Relaxed surfaces of Sc6IrAg5 (Cmmm)

Miller indices refer to the conventional cell with roughly a = 4.8 Å, b = 14.4 Å, c = 6.8 Å. A slab's termination, or an adsorbate's site, needn't be the most stable one. Unless it was free, the lattice is the bulk crystal's, which may come from another functional.

A (001) slab (10 Ag, 2 Ir and 12 Sc atoms), relaxed in r2SCAN with the first 12 atoms held:
24
Lattice="4.7695 0 0 -2.3848 7.1755 0 0 0 26.7013" pbc="T T F"
Sc 0 0 10.681
Sc 2.385 2.277 10.739
Sc 0 4.899 10.739
Ag 2.385 0 12.48
Ag 0 2.408 12.48
Ag 2.385 4.768 12.48
Sc 2.385 2.277 14.221
Sc 0 4.899 14.221
Sc 0 0 14.279
Ir 2.385 0 15.866
Ag 0 2.495 15.866
Ag 2.385 4.681 15.866
Sc 2.385 2.195 7.487
Sc 0 4.981 7.487
Sc 0 0 7.657
Ir 2.385 0 9.02
Ag 0 2.588 8.974
Ag 2.385 4.587 8.974
Sc 0 0 17.465
Sc 2.385 2.229 17.521
Sc 0 4.946 17.521
Ag 0 2.409 19.183
Ag 2.385 4.767 19.183
Ag 2.385 0 19.362

A (132) slab (25 Ag, 5 Ir and 30 Sc atoms), relaxed in r2SCAN:
60
Lattice="10.1327 0 0 3.3976 9.5646 0 0 0 24.6482" pbc="T T F"
Sc 3.268 5.698 7.441
Sc 6.786 1.127 7.511
Sc 3.288 1.419 7.512
Sc 10.212 1.433 7.475
Ag 8.322 3.552 7.642
Sc 10.154 5.808 7.62
Sc 6.845 6.036 7.645
Ag 8.361 8.468 7.614
Ag 5.228 3.574 7.731
Ag 11.968 8.335 7.709
Ag 5.023 8.401 7.691
Ir 1.668 3.598 7.928
Ag 4.973 5.951 9.775
Ir 8.418 5.994 9.834
Ag 1.655 1.182 9.91
Ag 5.105 1.206 9.876
Ag 8.44 1.172 9.884
Sc 3.34 3.571 9.948
Sc 10.115 3.641 9.936
Ag 11.931 6.044 9.939
Sc 10.05 8.246 9.855
Sc 6.839 3.689 9.984
Sc 6.77 8.328 10
Sc 3.464 8.403 10.034
Sc 10.045 5.976 12.219
Sc 6.761 6.08 12.204
Ag 11.735 8.294 12.242
Sc 3.292 1.094 12.297
Ag 1.659 3.59 12.34
Ag 5.106 3.59 12.308
Ag 8.449 3.59 12.324
Ir 5.081 8.372 12.324
Sc 10.137 1.099 12.445
Sc 6.853 1.204 12.429
Sc 3.473 6.085 12.351
Ag 8.561 8.45 12.406
Sc 6.699 8.341 14.614
Sc 3.393 8.416 14.649
Ag 4.966 1.136 14.709
Sc 6.783 3.538 14.712
Sc 10.059 3.49 14.664
Sc 3.426 3.608 14.701
Ag 5.11 5.998 14.738
Ir 8.48 1.186 14.815
Ag 8.458 6.007 14.764
Ag 11.793 5.973 14.772
Sc 10.246 8.498 14.793
Ag 1.792 1.229 14.873
Ir 5.098 3.582 16.72
Ag 1.537 3.605 16.917
Ag 8.327 8.409 16.939
Sc 10.053 1.143 17.003
Sc 6.744 1.371 17.028
Ag 8.576 3.627 17.006
Ag 5.14 8.343 16.957
Ag 11.934 8.276 17.034
Sc 3.478 5.76 17.136
Sc 10.112 6.052 17.137
Sc 3.497 1.482 17.207
Sc 6.686 5.747 17.173

A (111) slab (30 Ag, 6 Ir and 36 Sc atoms), relaxed in r2SCAN:
72
Lattice="8.2825 0 0 2.7465 14.8713 0 0 0 26.1887" pbc="T T F"
Ag 4.504 13.945 7.696
Sc 7.983 1.11 7.889
Sc 9.399 8.483 7.951
Ag 6.878 3.97 8.23
Ag 8.127 11.302 8.207
Sc 7.299 14.117 8.349
Sc 5.717 6.665 8.437
Ag 2.636 1.725 8.827
Sc 2.53 12.107 8.846
Sc 1.288 4.677 8.897
Ag 3.992 9.223 8.881
Ir 8.192 6.951 9.561
Ir 9.589 14.442 9.596
Sc 5.493 2.004 9.694
Sc 6.86 9.366 9.728
Ag 5.463 12.059 9.786
Ag 4.1 4.664 9.977
Ag 8.362 2.452 10.36
Sc 2.695 7.216 10.387
Ag 9.724 9.892 10.411
Sc 4.034 14.634 10.373
Sc 6.896 4.924 10.87
Sc 8.223 12.345 10.852
Ag 6.871 14.839 11.145
Ag 5.49 7.387 11.209
Sc 2.7 2.499 11.581
Sc 4.083 9.962 11.613
Ag 1.334 5.044 11.745
Ag 2.656 12.486 11.72
Sc 6.982 0.306 12.166
Sc 8.39 7.731 12.167
Ag 5.478 2.831 12.478
Ag 6.887 10.257 12.52
Sc 4.047 5.464 12.81
Sc 5.407 12.896 12.757
Ir 1.365 0.503 13.102
Ir 2.755 7.955 13.086
Sc 8.355 2.994 13.378
Sc 9.742 10.433 13.432
Ag 6.924 5.627 13.711
Ag 8.262 13.073 13.669
Sc 4.012 0.727 14.022
Sc 5.42 8.152 14.023
Ag 2.786 3.415 14.443
Ag 4.21 10.843 14.469
Sc 1.419 5.959 14.608
Sc 2.784 13.367 14.576
Ag 6.912 1.071 14.98
Ag 8.277 8.49 15.043
Sc 5.506 3.534 15.318
Sc 6.926 10.985 15.337
Sc 1.425 1.242 15.802
Ag 4.04 6.006 15.829
Sc 2.832 8.696 15.815
Ag 5.425 13.437 15.777
Ag 8.302 3.794 16.212
Ag 9.686 11.27 16.403
Sc 6.909 6.454 16.494
Sc 8.288 13.964 16.461
Ir 4.211 1.507 16.627
Ir 5.56 8.888 16.592
Sc 2.832 3.781 17.291
Sc 4.336 11.222 17.342
Ag 2.874 14.107 17.307
Ag 1.483 6.733 17.362
Sc 6.685 1.793 17.752
Sc 7.85 9.213 17.839
Ag 5.524 4.488 17.958
Ag 7.022 12.027 17.982
Sc 5.75 14.847 18.238
Sc 4.419 7.348 18.3
Ag 2.362 9.384 18.493

A (041) slab (40 Ag, 8 Ir and 48 Sc atoms), relaxed in r2SCAN:
96
Lattice="4.7695 0 0 0 30.6524 0 0 0 27.581" pbc="T T F"
Ag 2.385 27.83 7.688
Sc 0 17.298 7.84
Sc 2.385 2.063 7.87
Ag 0 23.56 8.223
Sc 0 29.511 8.236
Ag 2.385 8.274 8.274
Sc 2.385 14.039 8.363
Ag 0 3.92 8.705
Ag 2.385 19.153 8.653
Sc 0 9.876 8.841
Sc 2.385 25.128 8.827
Ir 0 15.248 9.303
Ag 0 26.699 9.285
Ir 2.385 30.635 9.276
Sc 0 20.83 9.386
Sc 2.385 5.562 9.504
Ag 0 7.094 9.523
Ag 2.385 22.354 9.558
Ag 2.385 11.264 9.717
Sc 0 1.408 9.887
Sc 2.385 16.665 9.882
Sc 0 12.797 10.297
Sc 2.385 28.143 10.328
Ag 0 18.262 10.506
Ag 2.385 2.974 10.568
Sc 0 23.779 10.904
Sc 2.385 8.471 10.964
Ag 0 29.484 11.172
Ag 2.385 14.091 11.281
Sc 0 4.658 11.45
Sc 2.385 19.916 11.396
Ag 0 10.164 11.719
Ag 2.385 25.42 11.733
Sc 2.385 0.367 11.956
Sc 0 15.679 11.958
Ir 0 21.286 12.096
Ir 2.385 6.004 12.245
Sc 0 26.889 12.505
Ag 0 1.915 12.743
Sc 2.385 11.535 12.683
Ag 2.385 17.206 12.756
Sc 2.385 22.709 12.785
Sc 0 7.435 12.866
Ag 0 13.065 13.217
Ag 2.385 28.36 13.243
Sc 2.385 3.51 13.445
Sc 0 18.823 13.375
Ag 0 24.348 13.733
Ag 2.385 8.929 13.848
Sc 0 29.766 14.136
Sc 2.385 14.454 14.206
Ag 0 4.916 14.338
Ag 2.385 20.211 14.364
Sc 2.385 25.841 14.715
Ag 2.385 0.708 14.838
Sc 0 10.568 14.796
Ag 0 16.071 14.825
Sc 0 21.742 14.898
Sc 2.385 6.387 15.076
Ir 0 27.272 15.336
Ir 2.385 11.991 15.485
Sc 0 2.257 15.625
Sc 2.385 17.597 15.623
Ag 0 7.857 15.848
Ag 2.385 23.113 15.862
Sc 2.385 28.618 16.131
Sc 0 13.36 16.185
Ag 0 19.185 16.3
Ag 2.385 3.793 16.409
Sc 0 24.805 16.617
Sc 2.385 9.497 16.677
Ag 0 30.302 17.013
Ag 2.385 15.014 17.075
Sc 0 5.133 17.253
Sc 2.385 20.479 17.284
Sc 2.385 1.216 17.694
Sc 0 16.611 17.699
Ag 0 22.013 17.864
Ag 0 10.922 18.023
Ag 2.385 26.183 18.058
Sc 0 27.714 18.077
Sc 2.385 12.446 18.195
Ir 0 2.641 18.305
Ag 2.385 6.577 18.296
Ir 2.385 18.028 18.278
Sc 2.385 23.4 18.74
Sc 0 8.148 18.754
Ag 0 14.124 18.928
Ag 2.385 29.356 18.876
Sc 0 19.238 19.218
Sc 2.385 3.766 19.345
Ag 0 25.003 19.307
Ag 2.385 9.716 19.358
Sc 0 0.561 19.711
Sc 2.385 15.978 19.741
Ag 0 5.446 19.893

A (021) slab (15 Ag, 3 Ir and 18 Sc atoms), relaxed in r2SCAN with the first 14 atoms held:
36
Lattice="4.7695 0 0 -2.3848 9.8661 0 0 0 29.116" pbc="T T F"
Ag 0 6.462 11.816
Sc 0 3.559 12.375
Ag 0 0.572 12.719
Sc 2.385 7.432 13.162
Ir 2.385 4.647 13.529
Sc 2.385 1.863 13.895
Ag 0 8.722 14.338
Sc 0 5.736 14.682
Ag 0 2.833 15.241
Sc 2.385 9.822 15.695
Ag 2.385 6.971 15.991
Sc 2.385 4.12 16.287
Ag 2.385 1.243 16.741
Sc 0 8.206 17.3
Sc 2.385 9.191 7.574
Ag 2.385 5.738 8.047
Sc 2.385 2.575 8.183
Ir 2.385 0.005 8.828
Sc 0 7.154 8.906
Ag 0 4.084 9.332
Sc 0 1.173 9.876
Ag 2.385 8.1 10.271
Sc 2.385 5.17 10.755
Ag 2.385 2.357 11.036
Sc 0 9.316 11.442
Ag 0 5.219 17.643
Sc 0 2.248 18.066
Ir 2.385 9.297 18.447
Sc 2.385 6.537 18.805
Ag 2.385 3.539 19.295
Sc 2.385 0.561 19.572
Ag 0 7.518 20.317
Sc 0 4.667 20.509
Ag 0 1.836 20.751
Sc 2.385 8.856 21.046
Ag 2.385 5.981 21.448

A (110) slab (30 Ag, 6 Ir and 36 Sc atoms), relaxed in r2SCAN:
72
Lattice="7.5614 0 0 0 13.5427 0 0 0 28.4783" pbc="T T F"
Sc 7.521 1.088 7.747
Sc 7.521 5.684 7.747
Ag 2.595 0.073 8.195
Ag 2.595 6.698 8.195
Ag 2.153 3.386 8.284
Ag 2.618 10.157 8.285
Sc 4.928 8.31 8.922
Sc 4.928 12.004 8.922
Sc 4.654 1.74 9.114
Sc 4.654 5.031 9.114
Ag 6.954 3.386 9.21
Ir 6.715 0.163 9.947
Ir 6.715 6.608 9.947
Ag 6.787 10.157 9.94
Sc 1.367 8.333 10.193
Sc 1.367 11.981 10.193
Sc 1.461 1.678 10.426
Sc 1.461 5.094 10.426
Ag 3.782 10.157 11.089
Ag 3.726 6.832 11.161
Ag 3.726 13.482 11.161
Ag 3.723 3.386 11.365
Sc 6.056 8.341 11.995
Sc 6.056 11.973 11.995
Sc 6.054 1.667 12.068
Sc 6.054 5.104 12.068
Ag 0.827 10.157 12.575
Ag 0.864 6.783 12.668
Ag 0.864 13.531 12.668
Ag 0.859 3.386 12.828
Sc 3.106 8.426 13.474
Sc 3.106 11.888 13.474
Sc 3.119 1.608 13.568
Sc 3.119 5.164 13.568
Ir 5.305 0 14.239
Ir 5.305 6.771 14.239
Ag 5.322 10.157 14.188
Ag 5.288 3.386 14.29
Sc 7.491 8.379 14.911
Sc 7.491 11.935 14.911
Sc 7.505 1.655 15.005
Sc 7.505 5.116 15.005
Ag 2.19 10.157 15.65
Ag 2.184 0.012 15.811
Ag 2.184 6.759 15.811
Ag 2.222 3.386 15.903
Sc 4.556 8.439 16.411
Sc 4.556 11.875 16.411
Sc 4.554 1.57 16.483
Sc 4.554 5.201 16.483
Ag 6.887 10.157 17.114
Ag 6.885 0.061 17.317
Ag 6.885 6.71 17.317
Ag 6.828 3.386 17.389
Sc 1.588 8.449 18.053
Sc 1.588 11.865 18.053
Sc 1.682 1.562 18.285
Sc 1.682 5.209 18.285
Ag 3.823 3.386 18.538
Ir 3.895 6.934 18.531
Ir 3.895 13.38 18.531
Ag 3.656 10.157 19.268
Sc 5.956 8.511 19.364
Sc 5.956 11.803 19.364
Sc 5.682 1.538 19.556
Sc 5.682 5.233 19.556
Ag 0.431 3.386 20.194
Ag 0.896 10.157 20.195
Ag 0.454 6.844 20.283
Ag 0.454 13.47 20.283
Sc 3.089 7.859 20.732
Sc 3.089 12.455 20.732
